Relaxed structures from a DFT study of Al at the Σ13 (431)[-111] symmetric tilt grain boundary in fcc Cu

They can include metastable forms and reference structures, such as a clean host or a free molecule. Learned potentials proposed many of the starting structures, and made any amorphous part.

A periodic cell (1 Al and 203 Cu atoms), relaxed in r2SCAN with the first 30 atoms held:
204
Lattice="8.2576 5.2632 0 -2.0644 10.5264 0 0 0 24.3957" pbc="T T T"
Cu -0.011 1.46 0
Cu 4.099 2.841 0
Cu 1.796 4.2 0
Cu 4.048 5.269 0
Cu 2.053 6.723 0
Cu -0.03 8.105 0
Cu 6.164 8.105 0
Cu 3.86 9.463 0
Cu -0.081 10.531 0
Cu 6.112 10.532 0
Cu 4.118 11.986 0
Cu 5.925 14.727 0
Cu 0.014 5.767 1.167
Cu 6.208 5.767 1.167
Cu 2.079 11.029 1.167
Cu 2.089 2.034 1.319
Cu 4.154 7.297 1.319
Cu 6.218 12.56 1.319
Cu -0.046 3.351 1.593
Cu 2.018 8.614 1.593
Cu 4.084 13.877 1.593
Cu -0.046 3.351 22.803
Cu 2.018 8.614 22.803
Cu 4.084 13.877 22.803
Cu 2.089 2.034 23.076
Cu 4.154 7.297 23.076
Cu 6.218 12.56 23.076
Cu 0.014 5.767 23.229
Cu 6.208 5.767 23.229
Cu 2.079 11.029 23.229
Cu 4.131 4.704 2.212
Cu 0.002 9.969 2.213
Cu 6.196 9.97 2.212
Cu 0.05 0.902 2.39
Cu 2.115 6.166 2.39
Cu 4.18 11.432 2.392
Cu 6.205 7.604 2.749
Cu 0.012 7.603 2.75
Cu 2.077 12.866 2.752
Cu 2.032 3.76 3.067
Cu 4.096 9.026 3.067
Cu 6.16 14.286 3.069
Cu 0.018 5.152 3.512
Cu 6.21 5.152 3.513
Cu 2.083 10.417 3.514
Cu 2.084 1.341 3.801
Cu 4.148 6.606 3.798
Cu 6.213 11.868 3.802
Cu 0.001 2.734 4.131
Cu 2.066 7.999 4.132
Cu 4.131 13.261 4.137
Cu 4.118 4.14 4.564
Cu -0.011 9.401 4.563
Cu 6.182 9.404 4.561
Cu 0.013 0.308 4.859
Cu 2.079 5.574 4.857
Cu 4.144 10.839 4.863
Cu 0.013 6.989 5.208
Cu 6.205 6.99 5.206
Cu 2.078 12.254 5.212
Cu 2.057 3.14 5.562
Cu 4.121 8.406 5.562
Cu 6.186 13.665 5.568
Cu 0 4.547 5.928
Cu 6.193 4.547 5.934
Cu 2.065 9.811 5.933
Cu 4.135 5.987 6.254
Cu 0.005 11.246 6.257
Cu 6.199 11.249 6.261
Cu 0.009 2.128 6.615
Cu 2.075 7.394 6.618
Cu 4.141 12.658 6.629
Cu 4.122 3.543 6.983
Cu -0.009 8.802 6.981
Cu 6.183 8.806 6.977
Cu 2.058 4.962 7.32
Cu 4.121 10.225 7.33
Cu 6.185 15.483 7.328
Cu 0.017 6.391 7.629
Cu 6.209 6.393 7.627
Cu 2.081 11.655 7.633
Cu 2.067 2.533 8.04
Cu 4.128 7.8 8.046
Cu 6.197 13.061 8.061
Cu -0.017 3.928 8.378
Cu 2.048 9.192 8.386
Cu 4.117 14.457 8.395
Cu 4.122 5.384 8.675
Cu -0.011 10.639 8.676
Cu 6.182 10.642 8.682
Cu 0.035 1.51 9.109
Cu 2.103 6.774 9.115
Cu 4.17 12.034 9.13
Cu 4.125 2.928 9.437
Cu -0.009 8.191 9.441
Cu 6.177 8.193 9.428
Cu 2.02 4.366 9.778
Cu 4.077 9.624 9.796
Cu 6.151 14.894 9.802
Cu 0.006 5.823 9.982
Cu 6.204 5.833 9.989
Cu 2.071 11.086 9.988
Cu 2.109 1.914 10.569
Cu 4.175 7.184 10.586
Cu 6.248 12.441 10.607
Cu -0.045 3.245 10.858
Cu 2.037 8.505 10.866
Cu 4.112 13.767 10.875
Cu 4.123 4.77 11.026
Cu -0.014 10.033 11.029
Cu 6.158 10.022 11.028
Cu 0.272 1.076 12.167
Al 2.047 3.8 12.197
Cu 0.025 5.285 12.206
Cu 6.276 5.261 12.207
Cu 2.324 6.338 12.161
Cu 0.029 7.706 12.182
Cu 6.207 7.686 12.186
Cu 4.119 9.061 12.196
Cu 2.134 10.519 12.207
Cu 4.389 11.585 12.161
Cu 2.099 12.939 12.187
Cu 6.205 14.34 12.196
Cu 4.113 4.757 13.372
Cu -0.024 10.021 13.368
Cu 6.146 10.011 13.368
Cu -0.053 3.229 13.53
Cu 2.028 8.484 13.52
Cu 4.105 13.747 13.511
Cu 2.099 1.902 13.813
Cu 4.165 7.171 13.792
Cu 6.239 12.428 13.769
Cu -0.011 5.811 14.426
Cu 6.188 5.823 14.419
Cu 2.054 11.075 14.422
Cu 2.008 4.352 14.618
Cu 4.062 9.611 14.597
Cu 6.137 14.882 14.59
Cu 4.116 2.917 14.957
Cu -0.019 8.179 14.951
Cu 6.167 8.183 14.964
Cu 0.025 1.499 15.284
Cu 2.093 6.763 15.279
Cu 4.16 12.023 15.264
Cu 4.108 5.374 15.721
Cu -0.027 10.629 15.719
Cu 6.167 10.631 15.714
Cu -0.029 3.915 16.018
Cu 2.035 9.179 16.009
Cu 4.105 14.446 16
Cu 4.119 7.789 16.344
Cu 6.187 13.05 16.329
Cu 2.058 2.522 16.352
Cu 0.008 6.382 16.769
Cu 6.2 6.384 16.771
Cu 2.071 11.646 16.767
Cu 2.047 4.951 17.075
Cu 4.109 10.214 17.064
Cu 6.173 15.473 17.067
Cu 4.113 3.535 17.414
Cu -0.019 8.794 17.415
Cu 6.173 8.798 17.419
Cu 0.003 2.12 17.78
Cu 2.068 7.386 17.775
Cu 4.134 12.65 17.765
Cu 4.128 5.98 18.141
Cu -0.003 11.238 18.139
Cu 6.191 11.242 18.133
Cu -0.008 4.539 18.468
Cu 6.185 4.539 18.462
Cu 2.056 9.803 18.464
Cu 2.051 3.132 18.834
Cu 4.114 8.398 18.832
Cu 6.178 13.657 18.827
Cu 0.008 6.983 19.187
Cu 6.201 6.984 19.189
Cu 2.073 12.247 19.184
Cu 0.008 0.302 19.536
Cu 2.074 5.569 19.538
Cu 4.138 10.833 19.531
Cu 4.114 4.135 19.833
Cu -0.017 9.396 19.834
Cu 6.177 9.398 19.835
Cu -0.002 2.727 20.266
Cu 2.063 7.992 20.263
Cu 4.127 13.255 20.26
Cu 2.082 1.334 20.595
Cu 4.146 6.6 20.597
Cu 6.21 11.861 20.593
Cu 0.015 5.148 20.885
Cu 6.208 5.148 20.883
Cu 2.08 10.412 20.882
Cu 2.029 3.757 21.328
Cu 4.093 9.022 21.326
Cu 6.157 14.282 21.326
Cu 0.01 7.599 21.643
Cu 6.204 7.6 21.645
Cu 2.075 12.862 21.643
Cu 0.05 0.898 22.007
Cu 2.114 6.163 22.007
Cu 4.178 11.427 22.005
Cu 4.129 4.701 22.184
Cu 0 9.963 22.184
Cu 6.193 9.964 22.185

A periodic cell (1 Al and 203 Cu atoms), relaxed in r2SCAN with the first 30 atoms held:
204
Lattice="8.2576 5.2632 0 -2.0644 10.5264 0 0 0 24.3957" pbc="T T T"
Cu -0.011 1.46 0
Cu 4.099 2.841 0
Cu 1.796 4.2 0
Cu 4.048 5.269 0
Cu 2.053 6.723 0
Cu -0.03 8.105 0
Cu 6.164 8.105 0
Cu 3.86 9.463 0
Cu -0.081 10.531 0
Cu 6.112 10.532 0
Cu 4.118 11.986 0
Cu 5.925 14.727 0
Cu 0.014 5.767 1.167
Cu 6.208 5.767 1.167
Cu 2.079 11.029 1.167
Cu 2.089 2.034 1.319
Cu 4.154 7.297 1.319
Cu 6.218 12.56 1.319
Cu -0.046 3.351 1.593
Cu 2.018 8.614 1.593
Cu 4.084 13.877 1.593
Cu -0.046 3.351 22.803
Cu 2.018 8.614 22.803
Cu 4.084 13.877 22.803
Cu 2.089 2.034 23.076
Cu 4.154 7.297 23.076
Cu 6.218 12.56 23.076
Cu 0.014 5.767 23.229
Cu 6.208 5.767 23.229
Cu 2.079 11.029 23.229
Cu 4.13 4.704 2.213
Cu 0 9.968 2.213
Cu 6.193 9.968 2.211
Cu 0.049 0.902 2.392
Cu 2.114 6.165 2.391
Cu 4.178 11.432 2.393
Cu 0.01 7.602 2.749
Cu 6.203 7.603 2.75
Cu 2.075 12.866 2.753
Cu 2.029 3.759 3.071
Cu 4.093 9.025 3.068
Cu 6.158 14.285 3.072
Cu 0.015 5.151 3.512
Cu 6.208 5.152 3.515
Cu 2.08 10.417 3.514
Cu 2.081 1.34 3.804
Cu 4.146 6.603 3.802
Cu 6.21 11.866 3.802
Cu -0.003 2.731 4.133
Cu 2.063 7.998 4.13
Cu 4.127 13.261 4.139
Cu 4.115 4.14 4.567
Cu -0.016 9.399 4.563
Cu 6.178 9.401 4.561
Cu 0.01 0.307 4.864
Cu 2.074 5.572 4.861
Cu 4.139 10.838 4.862
Cu 0.008 6.988 5.206
Cu 6.201 6.988 5.21
Cu 2.073 12.253 5.214
Cu 2.052 3.139 5.568
Cu 4.117 8.405 5.561
Cu 6.181 13.663 5.571
Cu -0.008 4.543 5.93
Cu 6.189 4.546 5.939
Cu 2.059 9.811 5.931
Cu 4.128 5.986 6.262
Cu -0.001 11.244 6.26
Cu 6.191 11.245 6.26
Cu 0.006 2.127 6.621
Cu 2.071 7.396 6.613
Cu 4.135 12.655 6.631
Cu 4.117 3.542 6.987
Cu -0.014 8.804 6.982
Cu 6.175 8.802 6.979
Cu 2.047 4.961 7.328
Cu 4.109 10.22 7.328
Cu 6.18 15.481 7.334
Cu 0.001 6.396 7.621
Cu 6.204 6.39 7.634
Cu 2.073 11.654 7.633
Cu 4.122 7.798 8.05
Cu 2.059 2.529 8.056
Cu 6.188 13.058 8.063
Cu -0.033 3.926 8.391
Cu 2.04 9.195 8.386
Cu 4.111 14.456 8.402
Cu 4.116 5.384 8.691
Cu -0.02 10.64 8.685
Cu 6.159 10.636 8.678
Cu 0.028 1.502 9.115
Cu 2.085 6.79 9.104
Cu 4.155 12.029 9.126
Cu 4.12 2.919 9.449
Cu -0.021 8.202 9.44
Cu 6.168 8.188 9.44
Al 2.003 4.385 9.845
Cu 4.067 9.619 9.803
Cu 6.142 14.892 9.811
Cu -0.031 5.845 9.974
Cu 6.197 5.829 9.998
Cu 2.058 11.08 9.987
Cu 2.107 1.898 10.614
Cu 4.165 7.173 10.6
Cu 6.225 12.44 10.603
Cu -0.045 3.201 10.889
Cu 2.03 8.49 10.878
Cu 4.107 13.752 10.884
Cu -0.017 10.017 11.039
Cu 6.168 10.019 11.028
Cu 4.14 4.753 11.053
Cu 0.276 1.055 12.222
Cu 2.086 3.777 12.233
Cu 0.091 5.238 12.181
Cu 6.294 5.249 12.212
Cu 2.339 6.316 12.203
Cu 0.026 7.669 12.197
Cu 6.212 7.673 12.206
Cu 4.136 9.058 12.197
Cu 2.145 10.512 12.201
Cu 4.397 11.58 12.199
Cu 2.103 12.934 12.218
Cu 6.211 14.319 12.203
Cu 4.124 4.756 13.385
Cu -0.01 10.01 13.371
Cu 6.184 10.012 13.361
Cu -0.027 3.221 13.53
Cu 2.038 8.482 13.519
Cu 4.108 13.747 13.524
Cu 2.106 1.895 13.815
Cu 4.172 7.17 13.797
Cu 6.237 12.428 13.795
Cu 0.005 5.813 14.398
Cu 6.193 5.823 14.421
Cu 2.066 11.078 14.415
Cu 2.018 4.354 14.607
Cu 4.081 9.62 14.588
Cu 6.144 14.886 14.591
Cu 4.117 2.917 14.959
Cu -0.012 8.177 14.954
Cu 6.18 8.186 14.958
Cu 0.033 1.499 15.283
Cu 2.099 6.76 15.273
Cu 4.163 12.025 15.275
Cu 4.114 5.373 15.726
Cu -0.017 10.629 15.719
Cu 6.179 10.634 15.71
Cu -0.019 3.922 16.007
Cu 2.045 9.181 16.003
Cu 4.109 14.448 16.006
Cu 2.063 2.525 16.345
Cu 4.127 7.792 16.338
Cu 6.192 13.055 16.336
Cu 0.013 6.381 16.758
Cu 6.205 6.386 16.771
Cu 2.076 11.645 16.767
Cu 2.053 4.951 17.071
Cu 4.117 10.214 17.062
Cu 6.179 15.476 17.068
Cu 4.117 3.534 17.417
Cu -0.012 8.795 17.414
Cu 6.182 8.8 17.415
Cu 0.009 2.123 17.775
Cu 2.074 7.385 17.77
Cu 4.138 12.649 17.77
Cu 4.132 5.98 18.141
Cu 0.002 11.24 18.137
Cu 6.197 11.243 18.132
Cu -0.002 4.541 18.463
Cu 6.19 4.54 18.464
Cu 2.062 9.802 18.462
Cu 2.055 3.133 18.832
Cu 4.12 8.397 18.828
Cu 6.183 13.659 18.829
Cu 0.012 6.983 19.181
Cu 6.206 6.985 19.187
Cu 2.077 12.246 19.185
Cu 0.013 0.305 19.535
Cu 2.078 5.569 19.535
Cu 4.142 10.831 19.532
Cu 4.117 4.134 19.834
Cu -0.012 9.397 19.832
Cu 6.182 9.399 19.832
Cu 0.002 2.729 20.263
Cu 2.066 7.992 20.26
Cu 4.13 13.255 20.261
Cu 2.084 1.335 20.594
Cu 4.149 6.6 20.595
Cu 6.213 11.862 20.592
Cu 0.017 5.149 20.883
Cu 6.21 5.148 20.883
Cu 2.082 10.411 20.882
Cu 2.03 3.757 21.327
Cu 4.095 9.021 21.325
Cu 6.159 14.283 21.325
Cu 0.012 7.599 21.641
Cu 6.205 7.6 21.643
Cu 2.076 12.862 21.643
Cu 0.051 0.899 22.006
Cu 2.116 6.164 22.006
Cu 4.18 11.426 22.005
Cu 4.13 4.701 22.184
Cu 0.001 9.963 22.184
Cu 6.194 9.965 22.184

A periodic cell (1 Al and 203 Cu atoms), relaxed in r2SCAN with the first 30 atoms held:
204
Lattice="8.2576 5.2632 0 -2.0644 10.5264 0 0 0 24.3957" pbc="T T T"
Cu -0.011 1.46 0
Cu 4.099 2.841 0
Cu 1.796 4.2 0
Cu 4.048 5.269 0
Cu 2.053 6.723 0
Cu -0.03 8.105 0
Cu 6.164 8.105 0
Cu 3.86 9.463 0
Cu -0.081 10.531 0
Cu 6.112 10.532 0
Cu 4.118 11.986 0
Cu 5.925 14.727 0
Cu 0.014 5.767 1.167
Cu 6.208 5.767 1.167
Cu 2.079 11.029 1.167
Cu 2.089 2.034 1.319
Cu 4.154 7.297 1.319
Cu 6.218 12.56 1.319
Cu -0.046 3.351 1.593
Cu 2.018 8.614 1.593
Cu 4.084 13.877 1.593
Cu -0.046 3.351 22.803
Cu 2.018 8.614 22.803
Cu 4.084 13.877 22.803
Cu 2.089 2.034 23.076
Cu 4.154 7.297 23.076
Cu 6.218 12.56 23.076
Cu 0.014 5.767 23.229
Cu 6.208 5.767 23.229
Cu 2.079 11.029 23.229
Cu 4.131 4.707 2.212
Cu 0.002 9.967 2.211
Cu 6.195 9.967 2.213
Cu 0.051 0.903 2.39
Cu 2.115 6.167 2.393
Cu 4.179 11.429 2.393
Cu 2.078 12.867 2.748
Cu 0.012 7.601 2.752
Cu 6.206 7.602 2.753
Cu 2.032 3.761 3.067
Cu 4.096 9.023 3.074
Cu 6.16 14.286 3.065
Cu 0.018 5.149 3.514
Cu 6.211 5.152 3.512
Cu 2.083 10.416 3.515
Cu 2.085 1.341 3.798
Cu 4.149 6.605 3.804
Cu 6.214 11.865 3.802
Cu 0.003 2.732 4.135
Cu 2.066 7.996 4.139
Cu 4.132 13.26 4.132
Cu 4.118 4.14 4.56
Cu -0.01 9.399 4.56
Cu 6.184 9.4 4.567
Cu 0.013 0.306 4.858
Cu 2.079 5.572 4.862
Cu 4.145 10.836 4.866
Cu 0.014 6.984 5.209
Cu 6.207 6.987 5.212
Cu 2.08 12.255 5.208
Cu 2.059 3.141 5.563
Cu 4.123 8.4 5.572
Cu 6.188 13.664 5.561
Cu 0.002 4.543 5.935
Cu 6.188 4.544 5.929
Cu 2.069 9.809 5.935
Cu 4.132 5.982 6.26
Cu 6.202 11.247 6.262
Cu 0.006 11.25 6.25
Cu 0.008 2.13 6.623
Cu 2.078 7.389 6.627
Cu 4.147 12.658 6.621
Cu 4.12 3.541 6.98
Cu -0.006 8.794 6.977
Cu 6.186 8.803 6.988
Cu 2.053 4.96 7.33
Cu 4.127 10.222 7.335
Cu 6.171 15.481 7.324
Cu 0.017 6.388 7.635
Cu 6.2 6.388 7.631
Cu 2.093 11.66 7.634
Cu 2.061 2.551 8.055
Cu 4.131 7.793 8.059
Cu 6.194 13.059 8.057
Cu -0.02 3.931 8.397
Cu 2.06 9.186 8.399
Cu 4.106 14.453 8.391
Cu 4.104 5.374 8.682
Al -0.013 10.646 8.691
Cu 6.183 10.643 8.687
Cu 0.015 1.516 9.124
Cu 2.097 6.768 9.128
Cu 4.17 12.036 9.123
Cu 4.112 2.932 9.445
Cu 6.176 8.193 9.448
Cu -0.012 8.18 9.453
Cu 2.007 4.364 9.81
Cu 4.086 9.628 9.806
Cu 6.129 14.89 9.815
Cu -0.002 5.822 9.995
Cu 6.178 5.823 9.985
Cu 2.086 11.1 10.013
Cu 2.1 1.916 10.624
Cu 4.168 7.179 10.599
Cu 6.236 12.441 10.605
Cu -0.033 3.231 10.886
Cu 2.039 8.497 10.885
Cu 4.093 13.755 10.877
Cu 4.105 4.764 11.034
Cu 6.177 10.026 11.037
Cu -0.019 10.016 11.057
Cu 0.255 1.059 12.222
Cu 2.066 3.811 12.205
Cu 0.07 5.259 12.21
Cu 6.266 5.251 12.199
Cu 2.324 6.326 12.178
Cu 0.019 7.683 12.198
Cu 6.212 7.681 12.195
Cu 4.132 9.065 12.2
Cu 2.137 10.518 12.226
Cu 4.388 11.586 12.168
Cu 2.083 12.946 12.191
Cu 6.194 14.323 12.206
Cu 4.105 4.754 13.368
Cu -0.026 10.019 13.386
Cu 6.165 10.018 13.369
Cu -0.036 3.228 13.522
Cu 2.026 8.482 13.522
Cu 4.091 13.745 13.517
Cu 2.104 1.911 13.788
Cu 4.162 7.17 13.788
Cu 6.225 12.43 13.794
Cu -0.014 5.818 14.421
Cu 6.182 5.82 14.411
Cu 2.049 11.085 14.432
Cu 2.004 4.358 14.597
Cu 4.063 9.621 14.592
Cu 6.129 14.88 14.595
Cu 4.108 2.923 14.956
Cu -0.024 8.181 14.959
Cu 6.17 8.185 14.953
Cu 0.026 1.499 15.268
Cu 2.088 6.763 15.275
Cu 4.152 12.028 15.276
Cu 4.103 5.374 15.715
Cu -0.029 10.636 15.726
Cu 6.164 10.633 15.717
Cu -0.029 3.92 16.006
Cu 2.034 9.183 16.008
Cu 4.099 14.448 16.005
Cu 2.055 2.528 16.337
Cu 4.119 7.792 16.336
Cu 6.182 13.053 16.34
Cu 0.003 6.384 16.769
Cu 6.197 6.386 16.763
Cu 2.067 11.651 16.774
Cu 2.044 4.952 17.067
Cu 4.106 10.215 17.066
Cu 6.171 15.478 17.066
Cu 4.109 3.538 17.415
Cu -0.021 8.798 17.416
Cu 6.173 8.799 17.415
Cu 0.003 2.122 17.769
Cu 2.067 7.386 17.77
Cu 4.131 12.651 17.772
Cu 4.126 5.981 18.135
Cu -0.005 11.244 18.141
Cu 6.189 11.242 18.137
Cu -0.01 4.54 18.463
Cu 6.184 4.542 18.463
Cu 2.054 9.803 18.465
Cu 2.049 3.134 18.829
Cu 4.113 8.397 18.829
Cu 6.178 13.66 18.83
Cu 0.007 6.984 19.186
Cu 6.2 6.984 19.184
Cu 2.071 12.249 19.188
Cu 0.008 0.305 19.534
Cu 2.073 5.569 19.534
Cu 4.137 10.832 19.534
Cu 4.112 4.136 19.833
Cu -0.017 9.397 19.834
Cu 6.176 9.398 19.833
Cu -0.003 2.729 20.261
Cu 2.062 7.992 20.261
Cu 4.126 13.256 20.261
Cu 2.081 1.336 20.596
Cu 4.145 6.599 20.593
Cu 6.209 11.862 20.594
Cu 0.014 5.148 20.883
Cu 6.207 5.149 20.883
Cu 2.078 10.412 20.883
Cu 2.028 3.758 21.326
Cu 4.092 9.021 21.325
Cu 6.156 14.284 21.326
Cu 0.01 7.599 21.644
Cu 6.203 7.599 21.642
Cu 2.075 12.863 21.644
Cu 0.049 0.9 22.005
Cu 2.114 6.163 22.005
Cu 4.178 11.427 22.006
Cu 4.129 4.701 22.185
Cu -0.001 9.964 22.184
Cu 6.193 9.964 22.184

A periodic cell (1 Al and 204 Cu atoms), relaxed in r2SCAN with the first 30 atoms held:
205
Lattice="8.2576 5.2632 0 -2.0644 10.5264 0 0 0 24.3957" pbc="T T T"
Cu -0.011 1.46 0
Cu 4.099 2.841 0
Cu 1.796 4.2 0
Cu 4.048 5.269 0
Cu 2.053 6.723 0
Cu -0.03 8.105 0
Cu 6.164 8.105 0
Cu 3.86 9.463 0
Cu -0.081 10.531 0
Cu 6.112 10.532 0
Cu 4.118 11.986 0
Cu 5.925 14.727 0
Cu 0.014 5.767 1.167
Cu 6.208 5.767 1.167
Cu 2.079 11.029 1.167
Cu 2.089 2.034 1.319
Cu 4.154 7.297 1.319
Cu 6.218 12.56 1.319
Cu -0.046 3.351 1.593
Cu 2.018 8.614 1.593
Cu 4.084 13.877 1.593
Cu -0.046 3.351 22.803
Cu 2.018 8.614 22.803
Cu 4.084 13.877 22.803
Cu 2.089 2.034 23.076
Cu 4.154 7.297 23.076
Cu 6.218 12.56 23.076
Cu 0.014 5.767 23.229
Cu 6.208 5.767 23.229
Cu 2.079 11.029 23.229
Cu 4.133 4.701 2.205
Cu 0.002 9.968 2.202
Cu 6.201 9.968 2.21
Cu 0.053 0.908 2.381
Cu 2.118 6.16 2.382
Cu 4.184 11.42 2.374
Cu 0.014 7.603 2.74
Cu 6.209 7.606 2.745
Cu 2.077 12.864 2.731
Cu 6.165 14.295 3.048
Cu 2.035 3.761 3.059
Cu 4.101 9.017 3.057
Cu 0.023 5.154 3.509
Cu 6.216 5.159 3.501
Cu 2.084 10.407 3.494
Cu 2.088 1.342 3.783
Cu 4.154 6.595 3.789
Cu 6.219 11.869 3.791
Cu 0.008 2.74 4.125
Cu 2.07 7.985 4.115
Cu 4.136 13.265 4.086
Cu 4.126 4.129 4.547
Cu -0.005 9.401 4.54
Cu 6.193 9.406 4.56
Cu 0.021 0.32 4.838
Cu 2.087 5.564 4.849
Cu 4.15 10.829 4.823
Cu 0.02 6.987 5.198
Cu 6.216 6.996 5.198
Cu 2.078 12.246 5.169
Cu 4.13 8.385 5.537
Cu 6.199 13.679 5.528
Cu 2.067 3.139 5.554
Cu 0.012 4.552 5.928
Cu 6.205 4.558 5.898
Cu 2.069 9.793 5.891
Cu 4.147 5.963 6.239
Cu 0.007 11.248 6.228
Cu 6.206 11.256 6.248
Cu 4.147 12.673 6.514
Cu 0.024 2.142 6.61
Cu 2.087 7.369 6.599
Cu 0.007 8.804 6.947
Cu 4.133 3.528 6.965
Cu 6.198 8.811 6.975
Cu 2.072 4.951 7.325
Cu 4.128 10.2 7.257
Cu 6.201 15.503 7.291
Cu 0.032 6.391 7.626
Cu 6.229 6.398 7.611
Cu 2.069 11.637 7.565
Cu 2.081 2.528 8.043
Cu 4.152 7.754 8.007
Cu 6.226 13.09 7.997
Cu 6.199 3.963 8.325
Cu 2.063 9.158 8.328
Cu -0.004 3.937 8.385
Cu -0.011 10.633 8.648
Cu 4.138 5.363 8.67
Cu 6.186 10.659 8.671
Cu 4.152 12.085 8.863
Cu 0.054 1.52 9.104
Cu 2.138 6.762 9.126
Cu 4.139 2.908 9.424
Cu 0.031 8.194 9.404
Cu 6.207 8.187 9.425
Cu 4.107 9.531 9.681
Cu 2.029 4.348 9.791
Cu 6.174 14.912 9.758
Cu 2.045 11.024 9.909
Cu 0.032 5.83 9.99
Cu 6.217 5.832 9.972
Cu 6.29 12.492 10.516
Cu 2.126 1.895 10.598
Cu 4.204 7.188 10.625
Cu 4.155 13.863 10.776
Cu -0.013 3.237 10.869
Cu 2.055 8.513 10.863
Cu 4.11 4.775 11.019
Cu -0.04 10.002 11.018
Cu 6.205 10.031 11.018
Cu 4.14 11.462 11.091
Cu 0.257 1.066 12.16
Cu 2.083 3.796 12.196
Cu 0.087 5.254 12.208
Cu 6.238 5.295 12.205
Cu 2.332 6.34 12.159
Cu 0.035 7.688 12.181
Cu 6.223 7.722 12.186
Cu 4.128 9.139 12.196
Cu 2.038 10.553 12.202
Al 2.177 12.977 12.188
Cu 6.187 14.341 12.196
Cu 4.13 11.446 13.321
Cu 4.098 4.761 13.378
Cu -0.048 9.987 13.375
Cu 6.199 10.016 13.383
Cu -0.019 3.214 13.517
Cu 2.048 8.493 13.52
Cu 4.15 13.848 13.614
Cu 4.196 7.172 13.748
Cu 2.118 1.879 13.778
Cu 6.29 12.481 13.862
Cu 0.019 5.819 14.421
Cu 6.202 5.818 14.434
Cu 2.032 11.009 14.493
Cu 2.017 4.333 14.601
Cu 6.165 14.899 14.636
Cu 4.095 9.507 14.713
Cu 4.131 2.894 14.966
Cu 0.026 8.183 14.991
Cu 6.199 8.171 14.969
Cu 0.046 1.507 15.288
Cu 2.132 6.752 15.266
Cu 4.142 12.076 15.541
Cu 4.126 5.351 15.725
Cu -0.022 10.622 15.745
Cu 6.172 10.649 15.726
Cu -0.016 3.924 16.011
Cu 6.19 3.951 16.072
Cu 2.054 9.146 16.068
Cu 2.073 2.516 16.346
Cu 4.144 7.74 16.388
Cu 6.22 13.079 16.395
Cu 0.024 6.381 16.774
Cu 6.222 6.387 16.787
Cu 2.06 11.626 16.832
Cu 2.062 4.94 17.068
Cu 4.117 10.188 17.138
Cu 6.192 15.492 17.103
Cu 4.125 3.518 17.43
Cu 6.189 8.803 17.421
Cu 0 8.797 17.45
Cu 0.019 2.132 17.783
Cu 2.082 7.36 17.797
Cu 4.141 12.664 17.884
Cu 6.199 11.248 18.148
Cu 4.142 5.954 18.156
Cu 0 11.24 18.167
Cu 0.004 4.543 18.469
Cu 6.199 4.549 18.499
Cu 2.063 9.784 18.506
Cu 2.062 3.131 18.839
Cu 4.125 8.376 18.859
Cu 6.194 13.671 18.868
Cu 0.015 6.981 19.198
Cu 6.212 6.988 19.196
Cu 2.074 12.238 19.226
Cu 2.083 5.558 19.545
Cu 0.017 0.314 19.557
Cu 4.146 10.822 19.573
Cu 4.122 4.123 19.848
Cu 6.188 9.4 19.837
Cu -0.01 9.396 19.857
Cu 0.005 2.733 20.27
Cu 2.067 7.979 20.281
Cu 4.134 13.258 20.311
Cu 2.084 1.336 20.612
Cu 4.152 6.588 20.606
Cu 6.216 11.863 20.605
Cu 0.02 5.149 20.888
Cu 6.213 5.154 20.896
Cu 2.082 10.401 20.903
Cu 2.031 3.757 21.335
Cu 4.098 9.013 21.338
Cu 6.162 14.291 21.347
Cu 6.207 7.601 21.648
Cu 0.012 7.599 21.654
Cu 2.076 12.86 21.663
Cu 0.052 0.903 22.016
Cu 2.117 6.157 22.015
Cu 4.183 11.415 22.023
Cu 4.131 4.697 22.191
Cu 0 9.963 22.195
Cu 6.198 9.961 22.187
